Relaxed structures from a DFT study of interstitial N at the Σ7 (321)[-111] symmetric tilt grain boundary in CsCl-type RuAl

They can include metastable forms and reference structures, such as a clean host or a free molecule. Learned potentials proposed many of the starting structures, and made any amorphous part.

A slab (Al90NRu90, net moment 6.5 μB), relaxed in r2SCAN with the first 24 atoms held:
181
Lattice="8.6113 -6.4441 0 6.889 6.4441 0 0 0 36.19" pbc="T T F"
Al 6.046 -1.102 15.931
Al 11.212 -1.102 15.931
Al 7.768 5.342 15.931
Ru 3.434 -1.059 16.024
Ru 8.601 -1.059 16.024
Ru 13.768 -1.059 16.024
Ru 1.659 0.991 17.229
Ru 6.826 0.991 17.229
Ru 11.992 0.991 17.229
Al 7.652 -5.491 17.29
Al 4.207 0.953 17.29
Al 9.374 0.953 17.29
Ru 6.867 -3.093 17.421
Ru 12.033 -3.093 17.421
Ru 8.589 3.351 17.421
Al 4.282 -3.061 17.555
Al 9.449 -3.061 17.555
Al 6.005 3.383 17.555
Ru 3.332 -0.911 18.633
Ru 8.499 -0.911 18.633
Ru 13.665 -0.911 18.633
Al 5.945 -0.894 18.704
Al 11.111 -0.894 18.704
Al 7.667 5.55 18.704
Al 7.631 -5.664 6.506
Al 4.186 0.78 6.506
Al 9.353 0.78 6.506
Ru 1.625 0.766 6.578
Ru 6.791 0.766 6.578
Ru 11.958 0.766 6.578
Ru 5.245 -1.436 7.225
Ru 10.412 -1.436 7.225
Ru 6.968 5.008 7.225
Al 2.676 -1.515 7.281
Al 7.843 -1.515 7.281
Al 13.01 -1.515 7.281
Ru 8.778 -3.811 7.876
Ru 5.333 2.633 7.876
Ru 10.5 2.633 7.876
Al 6.173 -3.742 7.994
Al 11.339 -3.742 7.994
Al 7.895 2.702 7.994
Ru 3.469 0.365 8.844
Ru 8.635 0.365 8.844
Ru 13.802 0.365 8.844
Al 0.883 0.329 8.905
Al 6.05 0.329 8.906
Al 11.217 0.329 8.906
Ru 6.951 -1.952 9.628
Ru 12.118 -1.952 9.628
Al 4.359 -1.944 9.615
Al 9.526 -1.944 9.615
Al 6.082 4.5 9.615
Ru 8.674 4.492 9.628
Al 7.851 -4.229 10.345
Al 4.407 2.215 10.344
Al 9.574 2.215 10.344
Ru 10.421 -4.228 10.375
Ru 6.976 2.216 10.375
Ru 12.143 2.216 10.375
Al 2.618 -0.107 11.221
Ru 5.199 -0.102 11.215
Al 7.785 -0.107 11.221
Ru 10.365 -0.102 11.215
Al 12.952 -0.106 11.221
Ru 6.921 6.342 11.215
Ru 3.466 -2.402 12.016
Al 6.037 -2.399 12.049
Ru 8.633 -2.402 12.016
Al 11.204 -2.399 12.049
Ru 5.189 4.042 12.016
Al 7.759 4.045 12.049
Al 9.552 -4.683 12.733
Al 6.107 1.761 12.733
Al 11.274 1.761 12.733
Ru 6.961 -4.68 12.751
Ru 3.517 1.764 12.75
Ru 8.683 1.765 12.751
Ru 1.737 -0.559 13.602
Al 4.332 -0.572 13.589
Ru 6.904 -0.559 13.602
Al 9.499 -0.572 13.589
Ru 12.071 -0.558 13.602
Al 14.666 -0.572 13.589
Al 7.701 -2.863 14.445
Al 4.257 3.581 14.445
Al 9.424 3.582 14.444
Ru 5.108 -2.897 14.514
Ru 10.276 -2.897 14.514
Ru 6.831 3.547 14.515
Al 2.777 1.297 15.032
Al 7.944 1.296 15.032
Al 13.111 1.297 15.032
Ru 8.77 -5.151 15.141
Ru 5.325 1.293 15.141
Ru 10.492 1.294 15.141
Ru 8.638 -4.948 19.431
Ru 5.194 1.496 19.435
Ru 10.359 1.497 19.433
Al 2.627 1.493 19.512
Al 7.793 1.492 19.509
Al 12.959 1.493 19.507
Ru 5.067 -2.688 20.148
Ru 10.236 -2.688 20.149
Ru 6.79 3.755 20.149
Al 7.637 -2.706 20.169
Al 4.194 3.739 20.175
Al 9.359 3.738 20.171
Ru 1.686 -0.38 21.027
Al 4.281 -0.358 21.03
Ru 6.853 -0.378 21.029
Al 9.448 -0.357 21.027
Ru 12.021 -0.377 21.027
Al 14.615 -0.36 21.03
Ru 6.862 -4.51 21.83
Al 9.445 -4.523 21.832
Ru 3.421 1.937 21.838
Al 6.007 1.928 21.846
Ru 8.583 1.935 21.833
Al 11.17 1.926 21.84
Ru 3.392 -2.215 22.575
Al 5.964 -2.222 22.573
Ru 8.56 -2.213 22.572
Al 11.135 -2.217 22.58
Ru 5.118 4.229 22.583
Al 7.688 4.221 22.582
Ru 8.577 -6.362 23.435
Al 2.551 0.075 23.413
Ru 5.134 0.089 23.432
Al 7.721 0.088 23.418
Ru 10.3 0.089 23.427
Al 12.887 0.083 23.416
Ru 10.297 -4.071 24.198
Al 7.721 -4.05 24.205
Al 4.285 2.401 24.228
Ru 6.856 2.383 24.232
Al 9.443 2.396 24.208
Ru 12.025 2.382 24.217
Al 4.247 -1.765 24.965
Ru 6.833 -1.761 24.971
Al 9.423 -1.762 24.971
Ru 12.008 -1.757 24.982
Al 5.973 4.67 25.005
Ru 8.549 4.683 24.984
Ru 3.432 0.543 25.799
Ru 8.595 0.548 25.809
Al 11.192 0.55 25.836
Ru 13.765 0.542 25.807
Al 6.026 0.558 25.845
Al 0.856 0.541 25.85
Al 11.157 -3.609 26.537
Al 6.013 -3.613 26.604
Ru 8.595 -3.608 26.574
Al 7.725 2.845 26.62
Ru 10.314 2.847 26.58
Ru 5.129 2.834 26.657
Al 2.524 -1.299 27.301
Ru 5.123 -1.309 27.334
Al 7.702 -1.345 27.297
Al 12.865 -1.311 27.32
Ru 10.293 -1.307 27.36
Ru 6.821 5.152 27.411
Al 7.804 -5.383 28.177
Al 4.352 0.978 28.181
Al 9.522 1.054 28.183
Ru 6.972 0.944 28.315
Ru 1.811 1.039 28.302
Ru 12.125 0.966 28.3
Al 4.355 -3.187 28.914
Al 9.429 -3.135 28.937
Ru 6.889 -3.105 28.993
Ru 12.005 -3.109 29.036
Al 6.152 3.192 28.991
Ru 8.667 3.379 28.991
Ru 3.294 -0.928 29.636
Ru 8.432 -0.843 29.626
Al 5.83 -0.891 29.689
Ru 13.623 -0.917 29.739
Al 10.95 -0.777 29.681
Al 7.623 5.658 29.689
N 4.721 3.79 30.234
